Relaxed structures from a DFT study of interstitial Li at the intrinsic stacking fault on (111) in CdTe (F-43m)

They can include metastable forms and reference structures, such as a clean host or a free molecule. Learned potentials proposed many of the starting structures, and made any amorphous part.

A guest at one site (Cd60LiTe60, charge +1), relaxed in r2SCAN:
121
Lattice="13.9106 -8.0313 0 0 16.0625 0 0 0 18.9464" pbc="T T T"
Cd 11.569 -4.002 0.003
Cd 4.627 -0.064 0.042
Cd 9.321 -0.027 0.016
Cd 13.887 0.013 0.003
Cd 11.597 4.029 0.003
Cd 2.249 4.056 0.042
Cd 7.006 4.056 0.042
Cd 9.278 8.044 0.003
Cd 13.844 8.003 0.016
Cd 4.627 8.103 0.016
Cd 2.31 12.037 0.003
Cd 6.946 12.036 0.003
Te 11.577 -4.006 2.833
Te 0.003 0.012 2.835
Te 9.252 0.012 2.835
Te 13.894 0.008 2.833
Te 11.588 4.025 2.833
Te 4.628 8.023 2.835
Te 9.271 8.039 2.832
Te 2.31 12.045 2.832
Te 6.945 12.045 2.833
Te 4.628 0.003 2.853
Te 2.307 4.022 2.853
Te 6.948 4.022 2.853
Cd 9.264 -5.349 3.783
Cd 13.888 -5.343 3.788
Cd 6.947 -1.348 3.787
Cd 11.576 -1.329 3.778
Cd 4.628 2.682 3.793
Cd 9.278 2.688 3.787
Cd 13.901 2.682 3.783
Cd 2.297 6.707 3.787
Cd 6.958 6.706 3.787
Cd 11.589 6.702 3.778
Cd 4.628 10.706 3.778
Cd 2.308 14.715 3.787
Te 9.264 -5.349 6.616
Te 13.9 -5.349 6.62
Te 2.308 -1.333 6.62
Te 6.947 -1.333 6.62
Te 11.58 -1.331 6.612
Te 4.627 2.682 6.627
Te 9.265 2.682 6.62
Te 13.901 2.683 6.616
Te 2.309 6.699 6.62
Te 6.945 6.699 6.62
Te 11.586 6.7 6.612
Te 4.627 10.71 6.612
Cd 9.266 -2.674 7.562
Cd 13.897 -2.669 7.556
Cd 2.307 1.343 7.566
Cd 6.948 1.343 7.566
Cd 11.585 1.343 7.562
Cd 4.627 5.362 7.566
Cd 9.268 5.362 7.555
Cd 13.899 5.358 7.562
Cd 2.308 9.378 7.562
Cd 6.946 9.378 7.562
Cd 11.58 9.375 7.562
Cd 4.627 13.386 7.555
Te 9.267 -2.673 10.405
Te 13.897 -2.669 10.401
Te 2.3 1.339 10.417
Te 6.955 1.339 10.418
Te 11.585 1.343 10.405
Te 4.627 5.37 10.417
Te 9.269 5.362 10.4
Te 13.899 5.358 10.405
Te 2.309 9.378 10.405
Te 6.946 9.378 10.405
Te 11.58 9.374 10.405
Te 4.627 13.386 10.4
Cd 13.889 -5.341 11.343
Cd 6.945 -1.347 11.343
Cd 11.58 -1.332 11.35
Cd 4.627 2.682 11.279
Cd 9.276 2.691 11.343
Cd 2.296 6.705 11.343
Cd 6.958 6.704 11.343
Cd 11.585 6.7 11.35
Cd 4.627 10.711 11.35
Cd 2.31 14.715 11.343
Cd 9.264 -5.349 11.35
Cd 13.901 2.682 11.35
Te 9.265 -5.349 14.197
Te 13.883 -5.339 14.193
Te 6.946 -1.354 14.193
Te 11.582 -1.333 14.197
Te 4.627 2.683 14.211
Te 9.282 2.693 14.193
Te 13.902 2.682 14.197
Te 2.291 6.709 14.193
Te 6.964 6.709 14.193
Te 11.583 6.698 14.197
Te 4.628 10.713 14.197
Te 2.309 14.709 14.193
Cd 9.275 -2.677 15.14
Cd 13.894 -2.668 15.147
Cd 2.25 1.31 15.098
Cd 7.006 1.31 15.097
Cd 11.593 1.338 15.14
Cd 4.627 5.428 15.098
Cd 9.271 5.364 15.147
Cd 13.891 5.354 15.14
Cd 2.31 9.387 15.14
Cd 6.946 9.387 15.14
Cd 11.573 9.369 15.14
Cd 4.627 13.383 15.147
Li 4.627 2.683 17.039
Te 11.587 -6.673 17.981
Te 9.25 -2.675 17.981
Te 13.88 -2.66 17.986
Te 2.317 1.349 17.985
Te 6.937 1.349 17.985
Te 11.578 1.358 17.981
Te 4.628 5.35 17.985
Te 9.286 5.371 17.986
Te 2.298 9.365 17.981
Te 6.956 9.364 17.981
Te 0.005 13.387 17.981
Te 4.628 13.366 17.986

A guest at one site (Cd60LiTe60, charge +1), relaxed in r2SCAN:
121
Lattice="13.9106 -8.0313 0 0 16.0625 0 0 0 18.9464" pbc="T T T"
Cd 6.947 -4.012 0.011
Cd 11.581 -4.008 0.019
Cd -0.001 0 0.025
Cd 4.648 0.006 0.019
Cd 9.273 0 0.011
Cd 2.329 4.023 0.019
Cd 6.962 4.02 0.011
Cd 11.59 4.002 0.019
Cd -0.001 8.023 0.011
Cd 4.636 8.031 0.011
Cd 9.261 8.037 0.019
Cd 2.319 12.034 0.019
Te 6.956 -4.017 2.845
Te 9.273 0 2.842
Te 6.953 4.015 2.845
Te -0.001 8.033 2.845
Te 4.636 8.031 2.842
Te 11.592 -4.015 2.852
Te -0.001 0 2.856
Te 4.636 -0.001 2.852
Te 2.317 4.016 2.852
Te 11.591 4.016 2.852
Te 9.273 8.03 2.852
Te 2.318 12.047 2.852
Cd 9.274 -5.355 3.793
Cd 2.319 -1.339 3.794
Cd 6.958 -1.34 3.783
Cd 11.591 -1.335 3.783
Cd -0.001 2.678 3.794
Cd 4.635 2.677 3.793
Cd 9.27 2.674 3.783
Cd 2.319 6.696 3.783
Cd 6.951 6.691 3.783
Cd 11.591 6.692 3.794
Cd -0.001 10.709 3.793
Cd 4.639 10.706 3.783
Te 9.279 -5.358 6.637
Te 2.316 -1.338 6.639
Te 6.962 -1.338 6.622
Te 11.587 -1.333 6.622
Te -0.001 2.675 6.639
Te 4.63 2.673 6.637
Te 9.27 2.67 6.622
Te 2.322 6.698 6.622
Te 6.948 6.693 6.622
Te 11.593 6.693 6.639
Te -0.001 10.716 6.637
Te 4.639 10.702 6.622
Cd 4.644 -2.682 7.54
Cd 9.265 5.35 7.54
Cd -0.001 5.363 7.54
Cd 11.594 -6.694 7.583
Cd 9.276 -2.678 7.569
Cd 2.315 1.337 7.584
Cd 6.953 1.337 7.569
Cd 11.591 1.341 7.569
Cd 4.634 5.353 7.569
Cd 2.318 9.373 7.569
Cd 6.957 9.368 7.569
Cd -0.001 13.389 7.583
Te 4.692 -2.709 10.396
Te 9.284 -2.685 10.417
Te 6.942 1.333 10.417
Te 11.593 1.352 10.417
Te 4.625 5.346 10.417
Te 9.218 5.322 10.396
Te -0.001 5.418 10.396
Te 2.316 9.384 10.417
Te 6.967 9.364 10.417
Te 11.615 -6.706 10.451
Te 2.295 1.325 10.451
Te -0.001 13.412 10.451
Cd 2.413 -1.394 11.317
Cd -0.001 2.787 11.317
Cd 11.497 6.638 11.317
Cd 9.278 -5.357 11.372
Cd 6.981 -1.335 11.371
Cd 11.575 -1.318 11.371
Cd 4.631 2.674 11.372
Cd 9.263 2.652 11.371
Cd 2.334 6.713 11.371
Cd 6.928 6.696 11.371
Cd -0.001 10.714 11.372
Cd 4.646 10.684 11.371
Li 0 0 13.077
Te 9.253 -5.343 14.216
Te 11.582 -1.351 14.214
Te 2.296 -1.326 14.207
Te 6.949 -1.324 14.214
Te -0.001 2.652 14.206
Te 4.656 2.689 14.216
Te 9.289 2.674 14.214
Te 2.328 6.681 14.214
Te 6.96 6.707 14.214
Te 11.613 6.705 14.206
Te -0.001 10.685 14.216
Te 4.621 10.706 14.214
Cd 11.534 -6.659 15.217
Cd 4.681 -2.703 15.186
Cd 9.258 -2.671 15.181
Cd 6.967 1.348 15.181
Cd 11.594 1.323 15.181
Cd 2.376 1.372 15.217
Cd 9.229 5.329 15.186
Cd -0.001 5.405 15.186
Cd 4.651 5.36 15.181
Cd 2.316 9.354 15.181
Cd 6.942 9.379 15.181
Cd -0.001 13.319 15.217
Te 11.591 -6.692 18.029
Te 4.624 -2.67 18.008
Te 9.267 -2.676 18.011
Te 2.319 1.339 18.029
Te 6.959 1.343 18.011
Te 11.594 1.332 18.011
Te -0.001 5.34 18.009
Te 4.643 5.355 18.011
Te 9.286 5.361 18.008
Te 2.316 9.363 18.011
Te 6.95 9.375 18.011
Te -0.001 13.384 18.029

A guest at one site (Cd60LiTe60, charge +1), relaxed in r2SCAN:
121
Lattice="13.9106 -8.0313 0 0 16.0625 0 0 0 18.9464" pbc="T T T"
Te 6.955 -4.015 2.836
Te 11.576 -4.004 2.833
Te 4.655 0.009 2.833
Te 9.274 0 2.839
Te 2.335 4.028 2.833
Te 6.955 4.016 2.836
Te 11.59 3.996 2.833
Te 0 8.032 2.836
Te 4.637 8.032 2.839
Te 9.256 8.04 2.833
Te 2.32 12.027 2.833
Te 0 0 2.854
Cd 2.378 -1.373 3.739
Cd 0 2.747 3.739
Cd 11.532 6.659 3.739
Cd 9.268 -5.35 3.783
Cd 6.965 -1.345 3.78
Cd 11.593 -1.326 3.78
Cd 4.643 2.681 3.783
Cd 9.263 2.672 3.78
Cd 2.317 6.705 3.78
Cd 6.945 6.686 3.78
Cd 0 10.702 3.783
Cd 4.648 10.704 3.78
Li 0 0.001 5.683
Te 9.253 -5.342 6.622
Te 2.31 -1.333 6.626
Te 6.951 -1.323 6.621
Te 11.582 -1.349 6.621
Te 0 2.667 6.626
Te 4.658 2.689 6.622
Te 9.289 2.674 6.621
Te 2.329 6.682 6.622
Te 6.96 6.708 6.621
Te 11.601 6.698 6.626
Te 0 10.685 6.622
Te 4.622 10.705 6.621
Cd 11.531 -6.657 7.632
Cd 4.694 -2.71 7.608
Cd 9.259 -2.67 7.593
Cd 6.969 1.348 7.593
Cd 11.594 1.323 7.593
Cd 2.38 1.374 7.633
Cd 9.217 5.322 7.608
Cd 0 5.421 7.608
Cd 4.652 5.361 7.593
Cd 2.317 9.354 7.593
Cd 6.942 9.38 7.593
Cd 0 13.315 7.632
Te 11.588 -6.69 10.449
Te 4.632 -2.674 10.431
Te 9.271 -2.677 10.428
Te 2.323 1.341 10.449
Te 6.957 1.342 10.428
Te 11.594 1.336 10.428
Te 0 5.348 10.431
Te 4.64 5.354 10.428
Te 9.279 5.358 10.431
Te 2.317 9.368 10.428
Te 6.954 9.373 10.428
Te 0 13.381 10.449
Cd 9.262 -5.347 11.393
Cd 2.319 -1.338 11.393
Cd 6.957 -1.334 11.38
Cd 11.588 -1.339 11.38
Cd 0 2.677 11.393
Cd 4.649 2.684 11.393
Cd 9.276 2.674 11.38
Cd 2.323 6.693 11.38
Cd 6.953 6.697 11.38
Cd 11.592 6.693 11.393
Cd 0 10.695 11.393
Cd 4.634 10.705 11.38
Te 9.274 -5.354 14.229
Te 2.318 -1.338 14.23
Te 6.955 -1.338 14.218
Te 11.592 -1.339 14.218
Te 0 2.677 14.23
Te 4.637 2.677 14.229
Te 9.275 2.678 14.218
Te 2.319 6.692 14.218
Te 6.956 6.694 14.218
Te 11.593 6.693 14.23
Te 0 10.709 14.229
Te 4.636 10.709 14.218
Cd 11.591 -6.692 15.169
Cd 4.641 -2.679 15.16
Cd 9.273 -2.674 15.161
Cd 2.319 1.339 15.169
Cd 6.958 1.338 15.161
Cd 11.59 1.337 15.161
Cd 0 5.359 15.16
Cd 4.638 5.358 15.161
Cd 9.27 5.352 15.16
Cd 2.321 9.368 15.161
Cd 6.952 9.369 15.161
Cd 0 13.385 15.169
Te 11.584 -6.688 18.015
Te 4.641 -2.679 18
Te 9.272 -2.674 18
Te 2.327 1.344 18.015
Te 6.959 1.339 18
Te 11.591 1.336 18
Te 0 5.36 18
Te 4.639 5.357 18
Te 9.269 5.352 18
Te 2.32 9.367 18
Te 6.952 9.371 18
Te 0 13.376 18.015
Cd 6.96 -4.018 18.94
Cd 11.592 -4.001 18.934
Cd 0 0 18.876
Cd 4.649 -0.007 18.934
Cd 9.274 0 18.944
Cd 2.319 4.03 18.934
Cd 6.951 4.014 18.94
Cd 11.58 4.009 18.934
Cd 0 8.037 18.94
Cd 4.637 8.032 18.944
Cd 9.262 8.025 18.934
Cd 2.331 12.04 18.934
